Relaxed surfaces of SiC (P63)

Miller indices refer to the conventional cell with roughly a = 13.4 Å, c = 5.1 Å. A slab's termination, or an adsorbate's site, needn't be the most stable one. Unless it was free, the lattice is the bulk crystal's, which may come from another functional.

A (11-20) slab (76 C and 76 Si atoms), relaxed in r2SCAN with the first 60 atoms held:
152
Lattice="5.0899 0 0 0 23.2544 0 0 0 27.4678" pbc="T T F"
C 4.083 2.648 11.407
Si 0.894 2.653 11.414
C 1.532 18.151 11.414
Si 3.442 18.151 11.413
Si 0.895 22.838 11.712
C 4.076 22.839 11.713
C 1.538 15.097 11.781
Si 3.439 15.1 11.774
Si 0.894 19.782 12.123
C 4.083 19.785 12.116
C 1.531 12.043 12.184
Si 3.44 12.043 12.185
C 1.539 8.979 12.49
Si 3.439 8.974 12.483
Si 0.897 16.731 12.483
C 4.077 16.731 12.483
C 1.532 5.922 12.831
Si 3.442 5.922 12.831
Si 0.894 13.67 12.835
C 4.083 13.679 12.834
C 1.531 2.903 13.149
Si 3.44 2.904 13.148
Si 0.894 10.608 13.19
C 4.083 10.6 13.192
Si 0.896 7.548 13.543
C 4.077 7.548 13.542
C 1.001 23.054 13.573
Si 4.198 23.055 13.578
Si 0.894 4.492 13.888
C 4.083 4.497 13.895
C 1.531 19.936 13.869
Si 3.44 19.935 13.869
C 1.532 16.928 14.248
Si 3.441 16.927 14.248
Si 1.653 1.396 14.269
C 3.546 1.4 14.266
C 1.532 13.875 14.599
Si 3.441 13.875 14.6
Si 1.653 21.659 14.614
C 3.546 21.654 14.612
C 1.532 10.809 14.957
Si 3.442 10.809 14.957
Si 0.894 18.559 14.953
C 4.083 18.555 14.961
C 1.533 7.751 15.305
Si 3.442 7.751 15.305
Si 0.897 15.503 15.305
C 4.078 15.503 15.305
C 1.539 4.699 15.649
Si 3.439 4.696 15.657
Si 0.897 12.446 15.653
C 4.077 12.445 15.653
C 1.001 1.6 15.998
Si 4.198 1.595 15.996
Si 0.896 9.38 16.01
C 4.077 9.38 16.01
C 1.001 21.854 16.344
Si 4.198 21.858 16.341
Si 0.896 6.327 16.362
C 4.077 6.326 16.362
C 0.97 11.486 6.83
Si 4.334 11.558 7.048
C 1.569 8.326 7.221
Si 3.311 8.324 7.38
C 3.511 13.06 7.546
C 1.595 5.313 7.639
Si 1.78 12.844 7.649
Si 3.316 5.322 7.791
Si 1.632 10.059 7.795
C 3.568 10.083 7.829
C 1.601 2.257 7.989
Si 3.323 2.271 8.137
Si 0.929 6.926 8.162
C 4.13 6.916 8.218
C 1.605 22.454 8.353
Si 0.945 3.866 8.527
Si 3.328 22.471 8.497
C 4.133 3.866 8.557
C 1.606 19.397 8.689
Si 3.328 19.417 8.835
Si 0.947 0.812 8.878
C 4.136 0.815 8.908
C 1.604 16.341 9.021
Si 4.207 13.258 9.238
Si 3.324 16.352 9.197
Si 0.949 21.002 9.232
C 1.015 13.256 9.267
C 4.138 21.008 9.262
C 1.024 10.231 9.6
Si 4.222 10.264 9.617
Si 0.954 17.949 9.575
C 4.141 17.954 9.596
C 1.529 7.136 10.001
Si 3.416 7.146 10.027
Si 0.935 14.973 9.999
C 4.122 14.954 10.026
Si 1.667 11.827 10.31
C 3.563 11.856 10.321
C 1.52 4.079 10.364
Si 3.417 4.082 10.377
C 1.527 1.03 10.72
Si 3.414 1.022 10.735
Si 0.906 8.73 10.731
C 4.077 8.741 10.729
Si 0.902 5.709 11.056
C 4.077 5.709 11.056
C 1.528 21.205 11.076
Si 3.415 21.215 11.089
Si 0.876 3.323 16.716
C 4.069 3.315 16.724
C 1.545 18.741 16.728
Si 3.451 18.751 16.733
Si 1.7 0.197 17.012
C 3.551 0.199 17.035
C 1.538 15.684 17.07
Si 3.448 15.704 17.068
C 1.577 12.645 17.43
Si 0.88 20.334 17.44
C 4.073 20.345 17.447
Si 3.477 12.618 17.452
C 1.602 9.588 17.827
Si 3.504 9.59 17.846
Si 0.889 17.308 17.772
C 4.076 17.318 17.788
C 4.116 14.242 18.128
C 1.604 6.53 18.178
Si 3.507 6.534 18.199
Si 0.79 11.193 18.224
Si 0.925 14.245 18.167
C 4.153 11.205 18.377
C 1.601 3.472 18.522
Si 3.497 3.475 18.541
Si 0.792 8.128 18.597
C 4.159 8.145 18.737
C 1.612 0.42 18.956
Si 3.497 0.419 18.961
Si 0.79 5.07 18.955
C 4.156 5.086 19.088
C 1.599 20.603 19.234
Si 0.778 2.003 19.259
Si 3.495 20.601 19.252
C 4.157 2.033 19.43
C 1.595 17.543 19.616
Si 3.498 17.546 19.637
Si 0.777 22.201 19.613
C 1.638 14.521 19.85
Si 3.373 14.721 19.752
C 4.156 22.209 19.788
Si 0.788 19.142 20.021
C 4.154 19.159 20.158
Si 0.823 16.022 20.345
C 4.183 16.089 20.551

A (10-10) slab (38 C and 38 Si atoms), relaxed in r2SCAN:
76
Lattice="5.0899 0 0 0 13.4259 0 0 0 24.9481" pbc="T T F"
C 3.553 4.965 6.818
Si 1.774 4.853 7.031
C 1.543 3.073 7.07
Si 3.346 3.228 7.244
C 4.148 13.053 7.554
C 1.602 11.339 7.735
Si 0.796 12.927 7.734
Si 3.336 11.504 7.891
Si 4.201 6.046 8.119
C 3.544 7.719 8.123
C 0.979 6.012 8.179
Si 1.814 7.613 8.289
Si 0.894 2.448 8.647
C 4.096 2.449 8.72
C 1.545 0.714 8.913
Si 3.445 0.696 8.887
Si 0.895 10.593 9.271
C 4.095 10.594 9.308
Si 3.464 8.862 9.543
C 1.523 8.878 9.581
C 4.078 5.277 9.933
Si 0.857 5.25 9.971
C 1.53 3.512 10.119
Si 3.428 3.544 10.138
C 4.067 0.01 10.559
Si 0.887 13.419 10.564
C 1.52 11.65 10.746
Si 3.427 11.67 10.752
Si 0.877 8.129 11.165
C 4.076 8.126 11.159
C 1.532 6.364 11.324
Si 3.438 6.358 11.317
Si 0.889 2.819 11.761
C 4.069 2.822 11.765
C 1.524 1.058 11.982
Si 3.433 1.062 11.98
Si 0.889 10.953 12.368
C 4.07 10.95 12.365
C 1.525 9.189 12.583
Si 3.434 9.186 12.58
Si 0.888 5.651 12.968
C 4.069 5.655 12.966
C 1.524 3.891 13.183
Si 3.434 3.894 13.187
C 4.077 0.349 13.624
Si 0.893 0.355 13.631
C 1.531 12.012 13.789
Si 3.422 12.01 13.783
Si 0.882 8.468 14.196
C 4.065 8.489 14.202
C 1.522 6.703 14.389
Si 3.432 6.72 14.384
Si 0.883 3.169 14.81
C 4.075 3.201 14.829
C 1.533 1.436 15.015
Si 3.402 1.463 14.977
Si 0.919 11.277 15.405
C 4.067 11.261 15.367
C 1.55 9.545 15.64
Si 3.44 9.546 15.677
C 4.09 5.999 16.035
Si 0.9 6.017 16.061
C 1.551 4.264 16.228
Si 3.439 4.265 16.301
Si 4.359 12.526 16.659
Si 1.657 0.667 16.829
C 3.524 0.701 16.769
C 0.999 12.42 16.825
Si 0.791 8.635 17.057
Si 3.341 7.211 17.214
C 4.147 8.8 17.213
C 1.603 7.086 17.394
Si 0.801 3.484 17.704
Si 4.319 1.86 17.917
C 4.088 3.64 17.878
C 1.008 1.747 18.13

A (11-20) slab (76 C and 76 Si atoms), relaxed in r2SCAN with the first 64 atoms held:
152
Lattice="5.0899 0 0 0 23.2544 0 0 0 27.507" pbc="T T F"
C 1.531 14.53 11.073
Si 3.44 14.531 11.072
Si 0.894 22.235 11.114
C 4.083 22.227 11.115
C 1.001 11.427 11.497
Si 4.198 11.428 11.501
Si 0.896 19.175 11.466
C 4.077 19.175 11.466
C 1.531 8.309 11.793
Si 3.44 8.308 11.792
Si 0.894 16.119 11.812
C 4.083 16.124 11.818
C 1.532 5.301 12.171
Si 3.441 5.3 12.171
Si 1.653 13.023 12.192
C 3.546 13.027 12.189
C 1.532 2.247 12.523
Si 3.441 2.248 12.524
Si 1.653 10.032 12.538
C 3.546 10.027 12.536
Si 0.894 6.931 12.876
C 4.083 6.928 12.884
C 1.532 22.436 12.881
Si 3.442 22.436 12.881
Si 0.897 3.876 13.229
C 4.078 3.876 13.229
C 1.533 19.379 13.229
Si 3.442 19.379 13.229
Si 0.897 0.818 13.576
C 4.077 0.818 13.576
C 1.539 16.326 13.573
Si 3.439 16.323 13.581
C 1.001 13.227 13.921
Si 4.198 13.223 13.919
Si 0.896 21.007 13.934
C 4.077 21.007 13.934
C 1.001 10.227 14.268
Si 4.198 10.231 14.265
Si 0.896 17.954 14.286
C 4.077 17.954 14.286
C 1.538 7.13 14.639
Si 3.439 7.135 14.645
Si 0.895 14.947 14.665
C 4.076 14.945 14.664
C 1.532 4.079 14.991
Si 3.441 4.079 14.991
Si 1.653 11.827 14.956
C 3.546 11.827 14.961
C 1.538 1.027 15.342
Si 3.439 1.019 15.343
Si 0.895 8.724 15.385
C 4.076 8.725 15.384
Si 0.897 5.705 15.702
C 4.077 5.706 15.703
C 1.539 21.203 15.7
Si 3.439 21.212 15.699
C 4.083 2.648 16.044
Si 0.894 2.653 16.051
C 1.532 18.151 16.05
Si 3.442 18.151 16.05
Si 0.895 22.838 16.349
C 1.538 15.097 16.418
Si 3.439 15.1 16.41
C 4.076 22.839 16.35
C 1.608 4.761 6.898
Si 3.332 4.826 7.12
C 1.009 1.617 7.274
Si 4.371 1.612 7.471
C 4.155 6.325 7.616
C 1.013 21.86 7.632
Si 0.799 6.117 7.715
Si 4.379 21.912 7.823
Si 0.947 3.341 7.866
C 4.09 3.36 7.912
C 1.59 18.751 8.018
Si 1.662 0.193 8.151
C 3.527 0.198 8.211
Si 3.306 18.777 8.185
C 1.598 15.715 8.379
Si 3.32 15.733 8.519
Si 0.952 20.329 8.624
C 1.601 12.665 8.733
C 4.102 20.325 8.682
Si 3.312 12.676 8.901
Si 0.94 17.32 8.925
C 4.128 17.323 8.957
C 1.596 9.593 9.094
C 1.553 6.565 9.343
Si 3.454 6.567 9.304
Si 3.311 9.619 9.269
Si 0.947 14.271 9.274
C 4.141 14.27 9.285
Si 0.942 11.208 9.573
C 4.143 11.207 9.565
C 1.536 3.481 9.69
Si 3.431 3.502 9.704
Si 0.918 8.189 10.025
C 4.119 8.169 10.035
C 1.54 0.412 10.095
Si 3.406 0.422 10.131
Si 0.896 5.106 10.409
C 4.076 5.129 10.41
C 1.532 20.611 10.422
Si 3.419 20.602 10.435
Si 0.907 2.041 10.735
C 4.089 2.058 10.737
C 1.518 17.55 10.767
Si 3.416 17.55 10.78
Si 0.874 19.774 16.732
C 4.077 19.785 16.742
C 1.535 12.035 16.837
Si 3.449 12.037 16.833
C 1.54 8.965 17.125
Si 3.44 8.98 17.115
Si 0.87 16.725 17.095
C 4.061 16.727 17.108
Si 0.871 13.663 17.449
C 1.566 5.929 17.478
Si 3.465 5.903 17.499
C 4.073 13.674 17.462
C 1.561 2.931 17.8
Si 3.502 2.925 17.841
Si 0.88 10.589 17.819
C 4.077 10.589 17.838
Si 0.915 7.525 18.22
C 4.106 7.524 18.18
Si 0.763 4.488 18.276
C 0.985 23.057 18.253
Si 4.205 23.06 18.292
C 4.133 4.507 18.449
C 1.556 19.903 18.503
Si 3.497 19.917 18.556
Si 1.84 1.342 18.652
C 3.565 1.392 18.83
C 1.581 16.92 18.919
Si 3.482 16.922 18.951
Si 1.837 21.641 18.981
C 3.562 21.635 19.169
C 1.587 13.872 19.277
Si 3.487 13.874 19.307
Si 0.758 18.509 19.341
C 4.133 18.521 19.51
C 1.586 10.81 19.667
Si 3.488 10.814 19.69
Si 0.773 15.463 19.69
Si 3.362 7.993 19.804
C 4.141 15.481 19.841
C 1.627 7.791 19.903
Si 0.781 12.411 20.052
C 4.147 12.429 20.198
Si 0.812 9.293 20.398
C 4.172 9.36 20.606

A (10-10) slab (76 C and 76 Si atoms), relaxed in r2SCAN:
152
Lattice="5.0899 0 0 0 26.8518 0 0 0 25.5636" pbc="T T F"
C 4.161 24.351 6.895
C 1.619 22.648 7.122
Si 0.8 24.227 7.072
Si 3.355 22.809 7.268
C 4.163 5.632 7.516
C 4.16 19.062 7.528
C 1.618 3.928 7.722
Si 0.803 5.507 7.692
C 1.615 17.358 7.727
Si 0.805 18.941 7.712
Si 3.352 4.093 7.878
Si 3.349 17.519 7.88
C 4.134 0.31 8.169
C 4.162 13.739 8.167
C 1.576 25.466 8.221
Si 3.474 25.468 8.206
Si 0.76 0.25 8.357
C 1.617 12.048 8.36
Si 0.797 13.625 8.378
Si 3.341 12.208 8.546
Si 0.909 21.891 8.651
C 4.1 21.88 8.683
C 1.576 6.741 8.839
Si 3.478 6.748 8.821
C 4.133 8.44 8.8
Si 0.769 8.381 8.95
Si 3.456 20.137 8.857
C 1.555 20.156 8.887
Si 0.903 3.175 9.253
C 4.103 3.164 9.295
Si 0.906 16.609 9.265
C 4.105 16.599 9.302
Si 3.453 1.422 9.417
C 1.562 1.451 9.446
C 1.561 14.891 9.444
Si 3.453 14.864 9.422
Si 0.906 11.251 9.844
C 4.103 11.228 9.879
Si 0.878 24.674 9.879
C 4.06 24.69 9.868
C 1.562 9.531 10.143
Si 3.452 9.512 10.104
C 1.532 22.94 10.13
Si 3.432 22.962 10.131
Si 0.875 5.992 10.539
C 4.059 6 10.527
Si 0.889 19.432 10.542
C 4.069 19.441 10.534
C 1.528 4.228 10.718
Si 3.429 4.242 10.738
C 1.531 17.663 10.737
Si 3.431 17.674 10.749
Si 1.67 0.698 11.194
C 3.541 0.702 11.178
Si 1.668 14.115 11.197
C 3.545 14.119 11.183
C 1.001 12.381 11.377
Si 4.214 12.389 11.396
C 0.997 25.82 11.362
Si 4.184 25.819 11.369
Si 0.875 8.828 11.786
C 4.071 8.832 11.772
C 4.077 22.248 11.751
Si 0.886 22.253 11.759
C 1.521 7.061 11.954
Si 3.436 7.062 11.955
C 1.526 20.49 11.961
Si 3.436 20.486 11.962
Si 0.886 3.593 12.357
C 4.068 3.582 12.36
Si 0.89 17.016 12.369
C 4.069 17.012 12.37
C 0.996 1.733 12.579
Si 4.193 1.72 12.581
Si 4.193 15.147 12.588
C 0.998 15.155 12.585
Si 1.648 11.706 12.983
C 3.541 11.692 12.985
Si 1.649 25.131 12.976
C 3.543 25.123 12.978
C 1.523 9.844 13.204
Si 3.431 9.833 13.207
C 1.524 23.266 13.194
Si 3.435 23.261 13.194
Si 0.891 6.364 13.608
C 4.066 6.365 13.609
Si 0.891 19.792 13.602
C 4.071 19.788 13.602
C 1.526 4.594 13.791
Si 3.42 4.598 13.778
C 1.532 18.03 13.812
Si 3.431 18.024 13.804
Si 1.669 1.037 14.168
C 3.546 1.045 14.187
Si 1.639 14.458 14.195
C 3.542 14.458 14.202
C 0.996 12.724 14.385
Si 4.215 12.728 14.37
C 1 26.159 14.381
Si 4.213 26.162 14.367
Si 0.885 9.183 14.826
C 4.073 9.198 14.845
Si 0.886 22.603 14.815
C 4.076 22.615 14.827
C 1.514 7.425 15.036
Si 3.42 7.434 15.025
C 1.525 20.837 15.03
Si 3.434 20.846 15.022
C 4.107 3.895 15.421
Si 0.887 17.316 15.433
C 4.077 17.337 15.434
Si 0.907 3.914 15.46
C 1.558 2.198 15.684
Si 3.451 2.175 15.719
C 1.515 15.588 15.696
Si 3.423 15.604 15.685
Si 0.908 12.004 16.147
C 4.107 11.975 16.118
Si 0.908 25.414 16.142
C 4.106 25.387 16.119
C 1.558 10.262 16.269
Si 3.448 10.251 16.31
C 1.56 23.678 16.262
Si 3.451 23.669 16.298
Si 3.314 5.045 16.614
Si 0.933 6.677 16.743
C 4.121 6.685 16.725
Si 0.911 20.14 16.706
C 4.1 20.122 16.677
C 1.588 4.986 16.764
C 1.555 18.397 16.881
Si 3.454 18.387 16.912
Si 0.796 1.218 17.017
C 4.161 1.378 17.203
Si 3.305 13.176 17.207
Si 3.342 26.652 17.186
C 4.121 14.811 17.343
C 1.589 13.116 17.395
Si 0.929 14.81 17.358
C 1.617 26.539 17.396
Si 0.807 9.333 17.685
Si 0.804 22.759 17.683
C 4.163 9.498 17.842
C 4.16 22.919 17.836
Si 3.348 7.919 17.871
Si 3.35 21.337 17.851
C 1.618 7.794 18.047
C 1.615 21.216 18.036
Si 0.81 17.468 18.296
C 4.164 17.63 18.442
Si 3.345 16.051 18.491
C 1.616 15.927 18.668
